Relaxed structures from a DFT study of CHC adsorbed on Ir(211) precovered with 5.5 O per nm²

They can include metastable forms and reference structures, such as a clean host or a free molecule. Learned potentials proposed many of the starting structures, and made any amorphous part.

A slab (C2HIr72O6), relaxed in rev-vdW-DF2 with the first 36 atoms held:
81
Lattice="10.5678 0 0 -2.1136 10.3543 0 0 0 25" pbc="T T F"
Ir 9.511 0.863 6
Ir 7.397 2.589 6
Ir 5.284 4.314 6
Ir 3.17 6.04 6
Ir 1.057 7.766 6
Ir -1.057 9.492 6
Ir 3.523 0 6.788
Ir 1.409 1.726 6.788
Ir -0.705 3.451 6.788
Ir 7.75 5.177 6.788
Ir 5.636 6.903 6.788
Ir 3.523 8.629 6.788
Ir 5.988 0.863 7.575
Ir 3.875 2.589 7.575
Ir 1.761 4.314 7.575
Ir -0.352 6.04 7.575
Ir 8.102 7.766 7.575
Ir 5.988 9.492 7.575
Ir 0 0 8.363
Ir 8.454 1.726 8.363
Ir 6.341 3.451 8.363
Ir 4.227 5.177 8.363
Ir 2.114 6.903 8.363
Ir 0 8.629 8.363
Ir 2.466 0.863 9.151
Ir 0.352 2.589 9.151
Ir 8.806 4.314 9.151
Ir 6.693 6.04 9.151
Ir 4.579 7.766 9.151
Ir 2.466 9.492 9.151
Ir 7.045 0 9.938
Ir 4.932 1.726 9.938
Ir 2.818 3.451 9.938
Ir 0.705 5.177 9.938
Ir -1.409 6.903 9.938
Ir 7.045 8.629 9.938
Ir 9.487 0.842 10.713
Ir 7.398 2.56 10.701
Ir 5.274 4.301 10.696
Ir 3.151 6.033 10.687
Ir 1.044 7.752 10.705
Ir -1.064 9.488 10.691
Ir 9.859 3.442 11.433
Ir 1.395 1.704 11.501
Ir 7.755 5.167 11.481
Ir 5.622 6.888 11.473
Ir 3.487 8.614 11.489
Ir 1.399 10.339 11.479
Ir 6.004 0.879 12.249
Ir 3.872 2.584 12.286
Ir 1.759 4.323 12.285
Ir -0.371 6.038 12.296
Ir 8.108 7.77 12.27
Ir 6.002 9.513 12.305
Ir 6.336 3.421 13.132
Ir 4.205 5.206 13.113
Ir 2.113 6.895 13.085
Ir -0.023 8.616 13.075
Ir -2.085 10.34 13.077
Ir 8.434 1.719 13.169
Ir 0.35 2.558 13.801
Ir 8.835 4.296 13.808
Ir 4.581 7.838 13.791
Ir 2.42 9.411 13.848
Ir 2.426 0.878 13.854
Ir 6.683 6 13.858
C 5.479 4.563 14.605
Ir -1.388 6.866 14.648
Ir 6.964 8.602 14.586
Ir 4.958 10.251 14.628
Ir 4.86 1.803 14.69
Ir 2.843 3.502 14.659
Ir 0.735 5.239 14.682
O 9.192 2.602 14.902
O 3.66 0.157 15.306
C 4.767 3.718 15.522
O 6.337 1.082 15.852
O 8.22 8.117 15.889
O 1.978 4.566 16.013
O -0.198 6.281 16.041
H 4.852 3.841 16.611

A slab (C2HIr72O6), relaxed in rev-vdW-DF2 with the first 36 atoms held:
81
Lattice="10.5678 0 0 -2.1136 10.3543 0 0 0 25" pbc="T T F"
Ir 9.511 0.863 6
Ir 7.397 2.589 6
Ir 5.284 4.314 6
Ir 3.17 6.04 6
Ir 1.057 7.766 6
Ir -1.057 9.492 6
Ir 3.523 0 6.788
Ir 1.409 1.726 6.788
Ir -0.705 3.451 6.788
Ir 7.75 5.177 6.788
Ir 5.636 6.903 6.788
Ir 3.523 8.629 6.788
Ir 5.988 0.863 7.575
Ir 3.875 2.589 7.575
Ir 1.761 4.314 7.575
Ir -0.352 6.04 7.575
Ir 8.102 7.766 7.575
Ir 5.988 9.492 7.575
Ir 0 0 8.363
Ir 8.454 1.726 8.363
Ir 6.341 3.451 8.363
Ir 4.227 5.177 8.363
Ir 2.114 6.903 8.363
Ir 0 8.629 8.363
Ir 2.466 0.863 9.151
Ir 0.352 2.589 9.151
Ir 8.806 4.314 9.151
Ir 6.693 6.04 9.151
Ir 4.579 7.766 9.151
Ir 2.466 9.492 9.151
Ir 7.045 0 9.938
Ir 4.932 1.726 9.938
Ir 2.818 3.451 9.938
Ir 0.705 5.177 9.938
Ir -1.409 6.903 9.938
Ir 7.045 8.629 9.938
Ir 9.489 0.844 10.707
Ir 7.39 2.56 10.729
Ir 5.268 4.298 10.708
Ir 3.159 6.033 10.703
Ir 1.05 7.751 10.701
Ir -1.056 9.492 10.681
Ir 9.859 3.444 11.43
Ir 1.397 1.707 11.493
Ir 7.749 5.163 11.484
Ir 5.62 6.89 11.461
Ir 3.493 8.621 11.488
Ir 1.398 10.339 11.477
Ir 5.993 0.864 12.248
Ir 3.868 2.593 12.306
Ir 1.767 4.33 12.278
Ir -0.37 6.034 12.288
Ir 8.123 7.781 12.255
Ir 6.008 9.52 12.303
Ir 2.121 6.895 13.09
Ir -0.018 8.606 13.064
Ir -2.085 10.334 13.068
Ir 8.458 1.718 13.193
Ir 6.374 3.417 13.158
Ir 4.196 5.187 13.196
Ir 2.408 0.857 13.84
Ir 0.338 2.528 13.797
Ir 8.852 4.303 13.802
Ir 6.696 6.064 13.827
Ir 4.579 7.845 13.787
Ir 2.416 9.433 13.837
Ir 2.7 3.412 14.604
C 5.496 4.711 14.643
Ir 6.978 8.607 14.574
Ir 4.966 10.232 14.636
Ir 4.832 1.787 14.749
Ir 0.735 5.306 14.676
Ir -1.376 6.889 14.651
O 9.177 2.624 14.925
O 3.647 0.187 15.312
C 5.762 3.485 15.276
O 6.292 0.961 15.904
O 8.233 8.138 15.889
O 1.996 4.487 15.974
H 6.501 3.402 16.084
O -0.207 6.286 16.06

A slab (C2HIr72O6), relaxed in rev-vdW-DF2 with the first 36 atoms held:
81
Lattice="10.5678 0 0 -2.1136 10.3543 0 0 0 25" pbc="T T F"
Ir 9.511 0.863 6
Ir 7.397 2.589 6
Ir 5.284 4.314 6
Ir 3.17 6.04 6
Ir 1.057 7.766 6
Ir -1.057 9.492 6
Ir 3.523 0 6.788
Ir 1.409 1.726 6.788
Ir -0.705 3.451 6.788
Ir 7.75 5.177 6.788
Ir 5.636 6.903 6.788
Ir 3.523 8.629 6.788
Ir 5.988 0.863 7.575
Ir 3.875 2.589 7.575
Ir 1.761 4.314 7.575
Ir -0.352 6.04 7.575
Ir 8.102 7.766 7.575
Ir 5.988 9.492 7.575
Ir 0 0 8.363
Ir 8.454 1.726 8.363
Ir 6.341 3.451 8.363
Ir 4.227 5.177 8.363
Ir 2.114 6.903 8.363
Ir 0 8.629 8.363
Ir 2.466 0.863 9.151
Ir 0.352 2.589 9.151
Ir 8.806 4.314 9.151
Ir 6.693 6.04 9.151
Ir 4.579 7.766 9.151
Ir 2.466 9.492 9.151
Ir 7.045 0 9.938
Ir 4.932 1.726 9.938
Ir 2.818 3.451 9.938
Ir 0.705 5.177 9.938
Ir -1.409 6.903 9.938
Ir 7.045 8.629 9.938
Ir 9.489 0.846 10.704
Ir 7.39 2.576 10.694
Ir 5.267 4.292 10.708
Ir 3.161 6.014 10.683
Ir 1.043 7.75 10.7
Ir -1.076 9.478 10.692
Ir 1.391 1.702 11.469
Ir 9.835 3.443 11.49
Ir 7.734 5.161 11.472
Ir 5.637 6.871 11.484
Ir 3.514 8.608 11.475
Ir 1.407 10.352 11.469
Ir 5.984 0.869 12.274
Ir 3.885 2.594 12.311
Ir 1.785 4.32 12.28
Ir -0.358 6.041 12.281
Ir 8.108 7.79 12.265
Ir 5.995 9.506 12.302
Ir 8.448 1.74 13.102
Ir 6.338 3.432 13.072
Ir 4.235 5.193 13.085
Ir 2.145 6.889 13.115
Ir -0.024 8.655 13.132
Ir -2.097 10.349 13.098
Ir 2.448 0.914 13.783
Ir 0.326 2.559 13.753
Ir 8.832 4.283 13.847
Ir 4.639 7.752 13.781
Ir 6.631 6.016 13.854
Ir 2.461 9.469 13.874
Ir 4.952 1.682 14.646
C 1.268 8.016 14.603
Ir 7.036 -0.001 14.662
Ir 2.735 3.472 14.656
Ir 0.725 5.22 14.658
Ir -1.314 6.896 14.677
Ir 7.033 8.664 14.663
O 7.883 5.362 15.292
C 0.587 7.14 15.517
O 4.079 2.851 15.908
O 8.376 8.127 15.917
O 6.149 1.065 16.022
O 1.888 4.521 16.04
O 6.138 9.71 16.021
H 0.694 7.239 16.607

A slab (C2HIr72O6), relaxed in rev-vdW-DF2 with the first 36 atoms held:
81
Lattice="10.5678 0 0 -2.1136 10.3543 0 0 0 25" pbc="T T F"
Ir 9.511 0.863 6
Ir 7.397 2.589 6
Ir 5.284 4.314 6
Ir 3.17 6.04 6
Ir 1.057 7.766 6
Ir -1.057 9.492 6
Ir 3.523 0 6.788
Ir 1.409 1.726 6.788
Ir -0.705 3.451 6.788
Ir 7.75 5.177 6.788
Ir 5.636 6.903 6.788
Ir 3.523 8.629 6.788
Ir 5.988 0.863 7.575
Ir 3.875 2.589 7.575
Ir 1.761 4.314 7.575
Ir -0.352 6.04 7.575
Ir 8.102 7.766 7.575
Ir 5.988 9.492 7.575
Ir 0 0 8.363
Ir 8.454 1.726 8.363
Ir 6.341 3.451 8.363
Ir 4.227 5.177 8.363
Ir 2.114 6.903 8.363
Ir 0 8.629 8.363
Ir 2.466 0.863 9.151
Ir 0.352 2.589 9.151
Ir 8.806 4.314 9.151
Ir 6.693 6.04 9.151
Ir 4.579 7.766 9.151
Ir 2.466 9.492 9.151
Ir 7.045 0 9.938
Ir 4.932 1.726 9.938
Ir 2.818 3.451 9.938
Ir 0.705 5.177 9.938
Ir -1.409 6.903 9.938
Ir 7.045 8.629 9.938
Ir 9.497 0.841 10.699
Ir 7.387 2.565 10.684
Ir 5.274 4.302 10.692
Ir 3.15 6.025 10.677
Ir 1.028 7.752 10.713
Ir -1.061 9.476 10.705
Ir 1.404 10.349 11.444
Ir 1.405 1.698 11.487
Ir 9.847 3.434 11.47
Ir 7.734 5.159 11.473
Ir 5.625 6.889 11.479
Ir 3.494 8.61 11.481
Ir 6.009 0.861 12.274
Ir 3.87 2.588 12.283
Ir 1.766 4.335 12.27
Ir -0.349 6.059 12.309
Ir 8.105 7.773 12.282
Ir 6.007 9.502 12.311
Ir 10.552 0.021 13.086
Ir 8.448 1.745 13.088
Ir 6.373 3.44 13.115
Ir 4.211 5.211 13.119
Ir 2.143 6.871 13.073
Ir -0.03 8.616 13.166
Ir 0.322 2.57 13.764
Ir 8.856 4.294 13.781
Ir 4.562 7.832 13.788
Ir 2.462 9.454 13.804
Ir 2.461 0.929 13.862
Ir 6.665 6.029 13.884
C 5.481 4.574 14.605
Ir 7.074 8.586 14.649
Ir 6.961 0.034 14.657
Ir 4.95 1.809 14.663
Ir 2.872 3.428 14.652
Ir 0.711 5.14 14.664
Ir 9.104 6.848 14.666
O 0.705 9.556 14.862
C 4.779 3.712 15.519
O 6.221 9.794 15.89
O 6.123 1.099 16.035
O 2.003 4.531 15.974
O -0.198 6.21 15.989
O 8.242 7.929 16.034
H 4.849 3.841 16.608

A slab (C2HIr72O6), relaxed in rev-vdW-DF2 with the first 36 atoms held:
81
Lattice="10.5678 0 0 -2.1136 10.3543 0 0 0 25" pbc="T T F"
Ir 9.511 0.863 6
Ir 7.397 2.589 6
Ir 5.284 4.314 6
Ir 3.17 6.04 6
Ir 1.057 7.766 6
Ir -1.057 9.492 6
Ir 3.523 0 6.788
Ir 1.409 1.726 6.788
Ir -0.705 3.451 6.788
Ir 7.75 5.177 6.788
Ir 5.636 6.903 6.788
Ir 3.523 8.629 6.788
Ir 5.988 0.863 7.575
Ir 3.875 2.589 7.575
Ir 1.761 4.314 7.575
Ir -0.352 6.04 7.575
Ir 8.102 7.766 7.575
Ir 5.988 9.492 7.575
Ir 0 0 8.363
Ir 8.454 1.726 8.363
Ir 6.341 3.451 8.363
Ir 4.227 5.177 8.363
Ir 2.114 6.903 8.363
Ir 0 8.629 8.363
Ir 2.466 0.863 9.151
Ir 0.352 2.589 9.151
Ir 8.806 4.314 9.151
Ir 6.693 6.04 9.151
Ir 4.579 7.766 9.151
Ir 2.466 9.492 9.151
Ir 7.045 0 9.938
Ir 4.932 1.726 9.938
Ir 2.818 3.451 9.938
Ir 0.705 5.177 9.938
Ir -1.409 6.903 9.938
Ir 7.045 8.629 9.938
Ir 9.502 0.854 10.695
Ir 7.378 2.569 10.706
Ir 5.274 4.299 10.697
Ir 3.156 6.026 10.697
Ir 1.048 7.744 10.726
Ir -1.08 9.474 10.704
Ir 1.38 1.715 11.488
Ir 9.844 3.434 11.473
Ir 7.752 5.147 11.491
Ir 5.621 6.877 11.477
Ir 3.523 8.623 11.471
Ir 1.39 10.335 11.464
Ir 5.997 0.867 12.293
Ir 3.896 2.588 12.274
Ir 1.746 4.303 12.25
Ir -0.357 6.063 12.275
Ir 8.106 7.78 12.3
Ir 5.983 9.499 12.277
Ir 10.563 0.008 13.1
Ir 8.445 1.712 13.076
Ir 6.341 3.47 13.097
Ir 4.229 5.186 13.108
Ir 0.006 8.636 13.099
Ir 2.108 6.953 13.201
Ir 2.439 0.853 13.762
Ir 0.363 2.539 13.841
Ir 6.721 6.03 13.777
Ir 2.438 9.554 13.776
Ir 8.75 4.305 13.853
Ir 4.601 7.752 13.86
Ir 2.866 3.467 14.616
Ir 0.802 5.091 14.636
Ir 7.05 0.019 14.662
Ir 4.902 1.734 14.664
C 2.839 5.608 14.738
Ir 9.114 6.963 14.656
Ir 7.046 8.642 14.66
C 3.235 6.92 15.128
O -0.566 3.639 15.299
O -0.034 6.399 15.828
O 6.141 1.072 15.998
O 3.978 2.778 16.021
H 2.838 7.421 16.021
O 8.242 7.984 16.042
O 6.161 9.729 16
